MgZn2PSb (P4mm)

MgZn2PSb was built from PbZn2PAs (P4mm; itself a randomly generated crystal) by replacing Pb by Hg, then replacing As by Sb, then replacing Hg by Mg.

Method
VASP relaxed the cell in PBE, with PBE PAW potentials (Mg, P, Zn, Sb), a 500 eV cutoff, Gaussian smearing of 0.1 eV. A copy was also relaxed with the machine-learned potential PET-OMat-S.

Computing times, on virtual CPUs of a shared server
Method | k-points | One run
PBE (VASP) | 10×10×5 | 1.8 min on 1 CPU
PET-OMat-S | n/a | under 1 s on 1 CPU
One run is the wall time to compute the 5-atom cell from scratch, at fixed geometry with those k-points, plus any analysis of its bands, orbitals and charges, which differs between methods.

A machine-learned potential finds that this structure, once disturbed, distorts and gains at least 90 meV per atom. The density of states is a broadened average over interpolated bands, and can be 20% or more from the value at the Fermi level itself. The formation energy's elemental references include orthorhombic P.

Properties
Property | Method and value
Formation energy (eV/atom) | PBE gives −0.083, PET-OMat-S gives −0.082
Volume per atom (Å³) | PBE gives 22.36, PET-OMat-S gives 22.41
Density of states at E_F (states/eV per atom) | PBE gives 0.29

It has no band gap in PBE. Local-orbital LDA in the program SIESTA disagrees on the volume per atom, giving 20.69 Å³.

Stability
At 0 K, PET-OMat-S finds it unstable against strain.

Structure
The crystal is tetragonal (P4mm). Its primitive cell in fractional coordinates:
a, b, c = 4.007, 4.007, 6.963 Å; α, β, γ = 90°, 90°, 90°
P 0 0 0.8368
Zn 0.5 0 0.5947
Zn 0 0.5 0.5947
Sb 0.5 0.5 0.3429
Mg 0.5 0.5 0.9311